Relaxed structures: I4/mmm Ca4As2O(101) on R-3m KNdTe2(0001)

2 cells of Ca4As2O(101) on 4 of KNdTe2(0001), with [010] along [11-20]; the film is strained by +1.4% and −0.6% in the plane and +0.1% along its normal. The learned potential PET-MAD placed the film on the substrate, for up to three pairs of terminations. DFT then relaxed up to 6 Å on each side of the interface, with the rest of the substrate held and the rest of the film rigid, and the same atoms of each slab alone.

The interface (24 As, 48 Ca, 12 K, 12 Nd, 12 O and 24 Te atoms), relaxed in r2SCAN+rVV10:
132
Lattice="-2.2978 3.9799 0 -13.7868 -7.9598 0 0 0 64" pbc="T T F"
K -11.512 -3.996 7.317
K -4.619 -0.016 7.317
Te -11.466 -1.315 9.244
Te -4.573 2.665 9.244
Te -13.81 -5.323 9.268
Te -6.917 -1.343 9.268
Nd -13.806 -2.666 11.081
Nd -9.174 -2.648 11.076
Nd -6.913 1.313 11.081
Nd -2.281 1.332 11.076
Te -11.489 -3.98 12.892
Te -6.893 -3.98 12.892
Te -4.596 0 12.892
Te 0 0 12.892
K -13.787 -5.307 15.178
K -9.191 -5.307 15.178
K -6.893 -1.327 15.178
K -2.298 -1.327 15.178
Te -11.489 -6.633 17.463
Te -9.191 -2.653 17.463
Te -4.596 -2.653 17.463
Te -2.298 1.327 17.463
Nd -11.489 -3.98 19.235
Nd -6.893 -3.98 19.235
Nd -4.596 0 19.235
Nd 0 0 19.235
Te -13.787 -5.307 21.007
Te -9.191 -5.307 21.007
Te -6.893 -1.327 21.007
Te -2.298 -1.327 21.007
K -11.489 -6.633 23.293
K -9.191 -2.653 23.293
K -4.596 -2.653 23.293
K -2.298 1.327 23.293
Te -11.489 -3.98 25.579
Te -6.893 -3.98 25.579
Te -4.596 0 25.579
Te 0 0 25.579
Nd -9.217 -5.321 27.291
Nd -2.292 -1.324 27.348
Nd -13.776 -5.3 27.357
Nd -6.864 -1.309 27.372
Te -9.216 -2.665 29.039
Te -2.24 1.359 29.053
Te -11.539 -6.662 29.183
Te -4.6 -2.654 29.218
K -9.268 -5.341 31.286
K -4.233 0.218 31.309
Ca -13.737 -7.92 31.53
Ca -7.992 -1.949 31.862
O -14.543 -5.73 32.091
O -6.592 -3.794 32.196
Ca -12.882 -4.772 33.142
Ca -4.88 -2.806 33.254
As -10.346 -3.308 33.648
As -2.336 -1.337 33.554
Ca -1.811 1.619 33.947
Ca -7.578 -4.362 34.101
As -12.596 -7.261 34.776
As -6.844 -1.287 34.801
Ca -10.168 -5.86 35.648
Ca -4.357 0.148 35.638
O -7.963 -4.585 36.338
Ca -9.139 -2.61 36.329
Ca -1.081 -0.611 36.254
O -2.271 1.355 36.274
Ca -13.869 -5.353 37.05
Ca -5.826 -3.363 37.05
As -11.435 -3.935 37.89
As -3.393 -1.945 37.89
Ca -8.552 -4.919 38.479
Ca -2.808 1.051 38.479
As -13.711 -7.892 39.072
As -7.966 -1.922 39.072
Ca -11.279 -6.471 39.912
Ca -5.535 -0.501 39.912
O -9.103 -5.236 40.655
Ca -10.252 -3.245 40.654
Ca -2.21 -1.255 40.654
O -3.358 0.734 40.655
Ca -6.93 -4 41.4
Ca -1.186 1.969 41.4
As -12.539 -4.572 42.239
As -4.496 -2.582 42.239
Ca -9.656 -5.556 42.829
Ca -3.911 0.414 42.829
As -9.07 -2.559 43.421
As -1.028 -0.569 43.421
Ca -12.383 -7.108 44.261
Ca -6.638 -1.138 44.261
O -10.207 -5.873 45.004
Ca -11.356 -3.882 45.004
Ca -3.313 -1.892 45.004
O -4.462 0.097 45.004
Ca -8.034 -4.638 45.749
Ca -2.289 1.332 45.749
As -13.642 -5.21 46.588
As -5.6 -3.22 46.588
Ca -10.76 -6.193 47.178
Ca -5.015 -0.223 47.178
As -10.174 -3.196 47.771
As -2.131 -1.206 47.771
Ca -13.487 -7.745 48.611
Ca -7.742 -1.775 48.611
O -11.31 -6.51 49.353
Ca -12.459 -4.519 49.353
Ca -4.417 -2.529 49.353
O -5.566 -0.541 49.353
Ca -9.137 -5.275 50.098
Ca -3.393 0.695 50.098
As -14.746 -5.847 50.938
As -6.704 -3.857 50.938
Ca -11.863 -6.83 51.527
Ca -6.119 -0.86 51.527
As -11.237 -3.819 52.06
As -3.194 -1.829 52.06
Ca -8.762 -2.39 52.977
Ca -0.719 -0.4 52.977
O -12.444 -7.17 53.718
Ca -13.549 -5.154 53.687
Ca -5.507 -3.164 53.687
O -6.7 -1.2 53.718
Ca -10.202 -5.877 54.282
Ca -4.457 0.093 54.282
As -7.735 -4.45 55.362
As -1.99 1.52 55.362
Ca -12.68 -7.306 56.026
Ca -6.936 -1.336 56.026
As -12.264 -4.411 56.15
As -4.222 -2.421 56.15
Ca -9.975 -3.09 56.692
Ca -1.932 -1.1 56.692

The strained slab of I4/mmm Ca4As2O(101) alone (24 As, 48 Ca and 12 O atoms), relaxed in r2SCAN+rVV10:
84
Lattice="-2.2978 3.9799 0 -13.7868 -7.9598 0 0 0 38.4" pbc="T T F"
Ca -8.088 -2.002 6.862
Ca -0.044 -0.011 6.862
O -14.527 -5.718 6.96
O -6.485 -3.729 6.96
Ca -4.781 -2.746 8.05
Ca -12.824 -4.736 8.052
As -10.324 -3.292 8.495
As -2.282 -1.302 8.493
Ca -7.586 -4.365 8.893
Ca -1.843 1.605 8.891
As -12.586 -7.252 9.628
As -6.841 -1.282 9.626
Ca -10.116 -5.828 10.485
Ca -4.372 0.142 10.485
O -7.96 -4.581 11.165
Ca -9.117 -2.595 11.161
Ca -1.076 -0.606 11.16
O -2.219 1.388 11.163
Ca -13.861 -5.346 11.905
Ca -5.819 -3.356 11.905
As -11.427 -3.928 12.745
As -3.385 -1.938 12.745
Ca -8.545 -4.911 13.334
Ca -2.8 1.059 13.334
As -13.703 -7.885 13.927
As -7.959 -1.915 13.927
Ca -11.272 -6.463 14.767
Ca -5.527 -0.493 14.767
O -9.095 -5.229 15.509
Ca -10.244 -3.237 15.509
Ca -2.202 -1.248 15.509
O -3.351 0.741 15.509
Ca -6.922 -3.993 16.254
Ca -1.178 1.977 16.254
As -12.531 -4.565 17.094
As -4.489 -2.575 17.094
Ca -9.648 -5.548 17.683
Ca -3.904 0.421 17.683
As -9.062 -2.552 18.276
As -1.02 -0.562 18.276
Ca -12.375 -7.1 19.116
Ca -6.631 -1.13 19.116
O -10.199 -5.866 19.859
Ca -11.348 -3.875 19.859
Ca -3.306 -1.885 19.859
O -4.454 0.104 19.859
Ca -8.026 -4.63 20.604
Ca -2.281 1.34 20.604
As -13.635 -5.202 21.443
As -5.592 -3.212 21.443
Ca -10.752 -6.186 22.033
Ca -5.007 -0.216 22.033
As -10.166 -3.189 22.625
As -2.124 -1.199 22.625
Ca -13.479 -7.737 23.465
Ca -7.734 -1.767 23.465
O -11.303 -6.503 24.208
Ca -12.451 -4.512 24.208
Ca -4.409 -2.522 24.208
O -5.558 -0.533 24.208
Ca -9.13 -5.267 24.953
Ca -3.385 0.703 24.953
As -14.738 -5.839 25.793
As -6.696 -3.849 25.793
Ca -11.855 -6.823 26.382
Ca -6.111 -0.853 26.382
As -11.229 -3.811 26.915
As -3.187 -1.821 26.915
Ca -8.754 -2.382 27.832
Ca -0.712 -0.392 27.832
Ca -13.541 -5.146 28.541
Ca -5.499 -3.156 28.541
O -12.437 -7.163 28.573
O -6.692 -1.193 28.573
Ca -10.194 -5.869 29.137
Ca -4.45 0.101 29.137
As -7.727 -4.442 30.217
As -1.983 1.528 30.217
Ca -12.672 -7.298 30.88
Ca -6.928 -1.329 30.88
As -12.256 -4.403 31.004
As -4.214 -2.413 31.004
Ca -9.967 -3.083 31.547
Ca -1.925 -1.093 31.547

The interface (24 As, 48 Ca, 12 K, 12 Nd, 12 O and 24 Te atoms), relaxed in r2SCAN+rVV10:
132
Lattice="-2.2978 3.9799 0 -13.7868 -7.9598 0 0 0 64" pbc="T T F"
K -11.512 -3.996 6.831
K -4.619 -0.016 6.831
Te -13.81 -5.323 8.782
Te -11.466 -1.315 8.758
Te -6.917 -1.343 8.782
Te -4.573 2.665 8.758
Nd -13.806 -2.666 10.595
Nd -9.174 -2.648 10.59
Nd -6.913 1.313 10.595
Nd -2.281 1.332 10.59
Te -11.489 -3.98 12.405
Te -6.893 -3.98 12.405
Te -4.596 0 12.405
Te 0 0 12.405
K -13.787 -5.307 14.691
K -9.191 -5.307 14.691
K -6.893 -1.327 14.691
K -2.298 -1.327 14.691
Te -11.489 -6.633 16.977
Te -9.191 -2.653 16.977
Te -4.596 -2.653 16.977
Te -2.298 1.327 16.977
Nd -11.489 -3.98 18.749
Nd -6.893 -3.98 18.749
Nd -4.596 0 18.749
Nd 0 0 18.749
Te -13.787 -5.307 20.521
Te -9.191 -5.307 20.521
Te -6.893 -1.327 20.521
Te -2.298 -1.327 20.521
K -11.489 -6.633 22.806
K -9.191 -2.653 22.806
K -4.596 -2.653 22.806
K -2.298 1.327 22.806
Te -11.489 -3.98 25.092
Te -6.893 -3.98 25.092
Te -4.596 0 25.092
Te 0 0 25.092
Nd -13.81 -5.319 26.775
Nd -11.465 -1.32 26.883
Nd -6.881 -1.341 26.859
Nd -2.289 -1.32 26.899
Te -13.887 -2.713 28.51
Te -6.915 1.275 28.589
Te -9.135 -2.638 28.739
Te -2.2 1.411 28.714
K -11.678 -4.089 30.344
K -4.433 -0.026 30.521
Ca -2.753 3.322 32.048
Ca -8.511 -2.679 32.131
As -5.067 2.03 32.996
As -10.706 -3.963 33.213
Ca -13.596 -2.925 33.281
Ca -5.642 -1.022 33.324
As -14.314 -5.998 33.641
As -8.569 -0.06 33.74
Ca -2.943 0.567 34.775
Ca -10.947 -1.433 34.887
Ca -12.127 -4.752 35.547
O -13.399 -2.834 35.53
O -5.324 -0.823 35.518
Ca -6.343 1.241 35.516
Ca -15.385 -3.981 36.214
Ca -7.34 -1.986 36.252
As -4.053 2.563 37.114
As -9.792 -3.406 37.162
Ca -12.709 -2.44 37.676
Ca -4.666 -0.45 37.676
As -13.299 -5.428 38.268
As -7.554 0.541 38.268
Ca -10.001 -0.854 39.108
Ca -1.959 1.136 39.108
Ca -11.01 -4.111 39.851
O -12.158 -2.121 39.851
O -4.116 -0.131 39.851
Ca -5.266 1.859 39.851
Ca -14.315 -3.385 40.596
Ca -6.273 -1.395 40.596
As -8.717 -2.794 41.435
As -2.973 3.176 41.435
Ca -11.605 -1.802 42.025
Ca -3.563 0.188 42.025
As -12.195 -4.791 42.617
As -6.451 1.179 42.617
Ca -14.642 -6.186 43.457
Ca -8.898 -0.217 43.457
Ca -9.907 -3.474 44.2
O -11.055 -1.484 44.2
O -3.012 0.506 44.2
Ca -4.162 2.496 44.2
Ca -13.211 -2.748 44.945
Ca -5.169 -0.758 44.945
As -15.656 -4.147 45.785
As -7.614 -2.157 45.785
Ca -10.501 -1.165 46.374
Ca -2.459 0.825 46.374
As -11.092 -4.154 46.967
As -5.347 1.816 46.967
Ca -13.538 -5.549 47.807
Ca -7.794 0.421 47.807
Ca -8.803 -2.836 48.549
O -9.951 -0.847 48.549
O -1.909 1.143 48.549
Ca -3.059 3.134 48.549
Ca -12.108 -2.111 49.294
Ca -4.065 -0.121 49.294
As -14.553 -3.51 50.134
As -6.51 -1.52 50.134
Ca -9.398 -0.528 50.724
Ca -1.355 1.462 50.724
As -9.988 -3.517 51.316
As -4.243 2.453 51.316
Ca -12.435 -4.912 52.156
Ca -6.69 1.058 52.156
O -14.549 -6.149 52.88
Ca -15.715 -4.168 52.878
Ca -7.673 -2.178 52.878
O -8.805 -0.179 52.88
Ca -10.975 -1.432 53.579
Ca -2.932 0.558 53.579
As -13.447 -2.859 54.434
As -5.405 -0.869 54.434
Ca -14.179 -5.937 55.145
Ca -8.435 0.033 55.145
As -8.877 -2.872 55.542
As -3.133 3.098 55.542
Ca -11.391 -4.326 56.027
Ca -5.646 1.644 56.027
O -13.099 -5.31 57.096
O -7.354 0.66 57.096
Ca -14.723 -3.596 57.211
Ca -6.681 -1.606 57.211

The strained slab of I4/mmm Ca4As2O(101) alone (24 As, 48 Ca and 12 O atoms), relaxed in r2SCAN+rVV10:
84
Lattice="-2.2978 3.9799 0 -13.7868 -7.9598 0 0 0 38.4" pbc="T T F"
Ca -8.52 -2.709 6.855
Ca -2.779 3.265 6.853
As -10.816 -4.026 7.389
As -5.075 1.948 7.387
Ca -13.526 -2.937 7.517
Ca -5.487 -0.941 7.516
As -14.329 -6.054 8.186
As -8.581 -0.088 8.187
Ca -11.046 -1.509 9.265
Ca -3.008 0.482 9.265
O -13.29 -2.803 9.823
O -5.246 -0.81 9.823
Ca -6.358 1.202 9.85
Ca -12.102 -4.771 9.85
Ca -15.349 -3.991 10.57
Ca -7.308 -2.001 10.573
As -9.781 -3.429 11.479
As -4.037 2.541 11.479
Ca -12.702 -2.464 12.012
Ca -4.659 -0.474 12.012
As -13.292 -5.453 12.604
As -7.547 0.517 12.604
Ca -9.994 -0.878 13.444
Ca -1.952 1.112 13.444
Ca -11.003 -4.135 14.187
O -12.151 -2.146 14.187
O -4.109 -0.156 14.187
Ca -5.259 1.834 14.187
Ca -14.308 -3.41 14.932
Ca -6.266 -1.42 14.932
As -8.71 -2.819 15.772
As -2.966 3.151 15.772
Ca -11.598 -1.827 16.361
Ca -3.555 0.163 16.361
As -12.188 -4.816 16.954
As -6.444 1.154 16.954
Ca -14.635 -6.211 17.794
Ca -8.89 -0.241 17.794
Ca -9.9 -3.498 18.536
O -11.048 -1.509 18.537
O -3.005 0.481 18.537
Ca -4.155 2.472 18.536
Ca -13.204 -2.773 19.282
Ca -5.162 -0.783 19.282
As -15.649 -4.172 20.121
As -7.607 -2.182 20.121
Ca -10.494 -1.19 20.711
Ca -2.452 0.8 20.711
As -11.085 -4.179 21.303
As -5.34 1.791 21.303
Ca -13.531 -5.574 22.143
Ca -7.787 0.396 22.143
Ca -8.796 -2.861 22.886
O -9.944 -0.872 22.886
O -1.902 1.118 22.886
Ca -3.052 3.109 22.886
Ca -12.101 -2.136 23.631
Ca -4.058 -0.146 23.631
As -14.546 -3.534 24.47
As -6.503 -1.544 24.47
Ca -9.391 -0.553 25.06
Ca -1.348 1.437 25.06
As -9.981 -3.542 25.652
As -4.236 2.428 25.652
Ca -12.428 -4.937 26.492
Ca -6.683 1.033 26.492
O -14.542 -6.174 27.216
Ca -15.708 -4.192 27.215
Ca -7.666 -2.202 27.215
O -8.798 -0.204 27.216
Ca -10.968 -1.457 27.916
Ca -2.925 0.533 27.916
As -13.44 -2.884 28.771
As -5.398 -0.894 28.771
Ca -14.172 -5.961 29.482
Ca -8.428 0.009 29.482
As -8.87 -2.897 29.878
As -3.126 3.073 29.878
Ca -11.384 -4.351 30.363
Ca -5.639 1.619 30.363
O -13.092 -5.335 31.433
O -7.347 0.635 31.433
Ca -14.716 -3.621 31.547
Ca -6.674 -1.631 31.547
